Relaxed crystal structures

RhGeAs (Pmn21), relaxed in r2SCAN:
{"group": "Pmn2_1", "cell": {"a": 2.912, "b": 5.594, "c": 6.228}, "sites": [["Rh", "2a", 0, 0.7448, 0], ["Ge", "2a", 0, 0.9205, 0.3628], ["As", "2a", 0, 0.5841, 0.6263]]}

RhGeAs (P21/c), relaxed in r2SCAN:
{"group": "P2_1/c", "cell": {"a": 6.308, "b": 6.225, "c": 6.303, "beta": 124.96}, "sites": [["Rh", "4e", 0.2455, -0.004, 0.2473], ["Ge", "4e", 0.3356, 0.3601, 0.1648], ["As", "4e", 0.1671, 0.6236, 0.3326]]}

CoGeAs (Pmn21), relaxed in r2SCAN:
{"group": "Pmn2_1", "cell": {"a": 2.812, "b": 5.436, "c": 5.906}, "sites": [["Co", "2a", 0, 0.7394, 0], ["Ge", "2a", 0, 0.9342, 0.3632], ["As", "2a", 0, 0.573, 0.6302]]}

RhSiAs (P21/c), relaxed in r2SCAN:
{"group": "P2_1/c", "cell": {"a": 6.195, "b": 6.134, "c": 6.19, "beta": 124.91}, "sites": [["Rh", "4e", 0.2542, -0.0005, 0.2433], ["Si", "4e", 0.3356, 0.357, 0.1545], ["As", "4e", 0.1666, 0.6153, 0.3178]]}

RuRhGeAs3 (Pm), relaxed in r2SCAN:
{"group": "Pm", "cell": {"a": 5.504, "b": 2.966, "c": 6.22, "beta": 89.44}, "sites": [["Ru", "1a", 0.747, 0, 0], ["Rh", "1b", 0.2539, 0.5, 0.5045], ["Ge", "1a", 0.9193, 0, 0.3634], ["As", "1a", 0.5855, 0, 0.6315], ["As", "1b", 0.0768, 0.5, 0.8713], ["As", "1b", 0.4217, 0.5, 0.1346]]}
